Relaxed point defects in GaAlSb2 (P-4m2)

Each is one defect in a periodic cell, named by the atoms that it adds and removes. Nearby atoms may have rearranged, and its site needn't be the most stable one. Unless it was free, the lattice is the bulk crystal's, which may come from another functional.

Be in place of one Al atom (Al23BeGa24Sb48, charge -1), relaxed in r2SCAN+rVV10:
96
Lattice="8.6755 0 -12.2572 4.3378 13.0133 -6.1286 8.6755 4.3378 12.2572" pbc="T T T"
Al 10.848 10.847 -15.318
Sb 15.174 13.16 -13.889
Sb 10.843 8.679 -13.772
Sb 10.846 13.022 -13.78
Ga 13.06 13.027 -12.305
Ga 8.684 0.058 -12.2
Ga 8.688 4.285 -12.203
Ga 8.672 8.675 -12.246
Ga 13.019 8.674 -12.25
Sb 8.683 6.506 -10.732
Sb 13.004 6.504 -10.736
Sb 8.673 10.852 -10.725
Sb 13.017 10.869 -10.75
Sb 17.354 15.189 -10.743
Sb 8.824 2.176 -10.612
Al 6.563 2.168 -9.214
Be 10.848 2.163 -9.187
Al 10.845 6.449 -9.168
Al 6.511 6.504 -9.193
Al 10.85 10.847 -9.188
Al 15.182 10.839 -9.203
Al 6.501 10.851 -9.183
Al 15.181 15.178 -9.208
Sb 10.841 4.187 -7.769
Sb 6.51 4.333 -7.653
Sb 10.845 8.656 -7.66
Sb 15.18 8.672 -7.653
Sb 15.181 13.01 -7.656
Sb 6.504 8.676 -7.647
Sb 6.498 13.014 -7.635
Sb 10.823 13.017 -7.628
Ga 8.727 4.327 -6.181
Ga 12.955 4.32 -6.182
Ga 4.343 0.001 -6.13
Ga 4.343 4.34 -6.132
Ga 4.332 8.682 -6.121
Ga 8.679 8.675 -6.121
Ga 13.009 8.668 -6.125
Ga 13.012 13.01 -6.128
Ga 17.347 13.012 -6.125
Ga 8.655 13.069 -6.08
Sb 4.335 2.175 -4.601
Sb 8.672 2.175 -4.619
Sb 4.338 6.511 -4.599
Sb 8.68 6.488 -4.62
Sb 13.009 6.483 -4.626
Sb 13.017 10.842 -4.597
Sb 17.354 10.846 -4.597
Sb 4.343 10.855 -4.602
Sb 8.666 10.854 -4.608
Sb 12.984 15.182 -4.598
Sb 17.346 15.186 -4.599
Al 2.169 2.165 -3.052
Al 6.514 2.163 -3.064
Al 2.171 6.5 -3.051
Al 6.513 6.497 -3.059
Al 10.847 6.503 -3.073
Al 15.172 6.497 -3.065
Al 10.836 10.846 -3.064
Al 15.166 15.179 -3.067
Al 15.187 10.829 -3.049
Al 6.506 10.896 -3.04
Sb 2.163 4.337 -1.509
Sb 6.488 4.327 -1.504
Sb 10.847 4.334 -1.529
Sb 15.198 4.345 -1.5
Sb 6.508 8.692 -1.533
Sb 10.845 8.674 -1.524
Sb 15.2 8.659 -1.502
Sb 10.834 13.02 -1.521
Sb 15.178 13.013 -1.519
Ga 8.617 13.031 -0.051
Ga 4.32 4.285 0.045
Ga 8.675 4.33 -0.004
Ga 13.016 4.341 0.002
Ga 8.673 8.672 0
Ga 13.016 8.671 0.001
Ga 13.001 13.013 -0.003
Sb 8.68 6.504 1.527
Sb 13.039 6.511 1.532
Sb 13.012 10.848 1.526
Sb 8.665 10.867 1.496
Sb 13.011 15.185 1.526
Sb 4.192 2.177 1.637
Al 6.448 2.164 3.042
Al 6.5 6.496 3.062
Al 10.858 6.503 3.062
Al 10.83 10.848 3.05
Al 10.839 15.193 3.068
Sb 6.498 4.328 4.604
Sb 10.842 4.337 4.608
Sb 10.843 8.68 4.601
Sb 10.839 13.014 4.604
Ga 8.664 4.336 6.124
Ga 8.675 8.673 6.131
Sb 8.675 6.507 7.657

Si in place of one Sb atom (Al24Ga24Sb47Si, charge -1), relaxed in r2SCAN+rVV10:
96
Lattice="8.6755 0 -12.2572 4.3378 13.0133 -6.1286 8.6755 4.3378 12.2572" pbc="T T T"
Al 10.864 10.848 -15.317
Sb 10.839 8.673 -13.781
Sb 10.854 13.044 -13.812
Sb 15.174 13.046 -13.815
Ga 13.013 8.668 -12.261
Ga 13.015 13.008 -12.281
Ga 8.677 8.649 -12.24
Ga 8.674 0.199 -12.122
Ga 8.674 4.143 -12.123
Sb 8.675 6.454 -10.754
Si 8.673 2.173 -10.718
Sb 13.005 6.499 -10.735
Sb 8.671 10.848 -10.737
Sb 13.012 10.847 -10.742
Sb 17.359 15.188 -10.728
Al 6.674 2.166 -9.305
Al 10.679 2.163 -9.313
Al 6.527 6.498 -9.188
Al 10.828 6.493 -9.193
Al 10.845 10.84 -9.197
Al 15.181 10.842 -9.199
Al 6.503 10.863 -9.175
Sb 6.517 4.306 -7.682
Sb 10.835 4.299 -7.69
Sb 6.502 8.676 -7.651
Sb 10.846 8.671 -7.654
Sb 15.184 13.012 -7.65
Sb 15.186 8.675 -7.649
Sb 6.465 13.024 -7.618
Sb 10.842 13.009 -7.65
Ga 8.678 4.343 -6.153
Ga 4.358 0.005 -6.144
Ga 4.357 4.335 -6.145
Ga 12.992 4.326 -6.15
Ga 4.339 8.703 -6.111
Ga 8.675 8.675 -6.129
Ga 13.012 8.67 -6.125
Ga 8.661 13.026 -6.135
Ga 13.012 13.007 -6.124
Ga 17.355 13.017 -6.121
Sb 4.336 2.174 -4.609
Sb 8.677 2.172 -4.623
Sb 4.336 6.51 -4.608
Sb 8.68 6.505 -4.609
Sb 13.015 6.496 -4.611
Sb 13.027 10.841 -4.593
Sb 4.338 10.906 -4.624
Sb 8.667 10.853 -4.607
Sb 17.354 10.851 -4.595
Sb 13.002 15.184 -4.599
Sb 17.36 15.195 -4.601
Al 6.511 2.162 -3.072
Al 10.841 2.168 -3.07
Al 6.51 6.5 -3.068
Al 10.848 6.502 -3.066
Al 6.49 10.849 -3.065
Al 10.841 10.839 -3.068
Al 15.183 15.181 -3.066
Al 2.179 2.166 -3.044
Al 2.17 6.482 -3.044
Al 15.173 6.502 -3.044
Al 15.194 10.82 -3.037
Sb 2.129 4.324 -1.488
Sb 6.506 4.332 -1.525
Sb 10.849 4.336 -1.52
Sb 15.219 4.351 -1.484
Sb 6.509 8.674 -1.527
Sb 10.849 8.675 -1.523
Sb 15.218 8.66 -1.485
Sb 10.844 13.012 -1.523
Sb 15.186 13.014 -1.52
Ga 4.326 4.318 -0.008
Ga 8.676 4.336 -0.001
Ga 13.026 4.355 -0.001
Ga 8.678 8.67 -0.002
Ga 13.024 8.661 -0.002
Ga 8.657 13.026 -0.02
Ga 13.014 13.009 0.005
Sb 4.291 2.17 1.541
Sb 8.69 6.507 1.533
Sb 13.062 6.512 1.544
Sb 13.024 10.84 1.527
Sb 8.674 10.855 1.51
Sb 13.012 15.184 1.53
Al 6.477 2.164 3.056
Al 6.505 6.504 3.059
Al 10.875 6.504 3.06
Al 10.845 10.845 3.058
Al 10.85 15.203 3.088
Sb 6.505 4.335 4.604
Sb 10.844 4.339 4.61
Sb 10.845 8.676 4.606
Sb 10.848 13.014 4.608
Ga 8.674 4.34 6.135
Ga 8.68 8.673 6.138
Sb 8.675 6.51 7.669
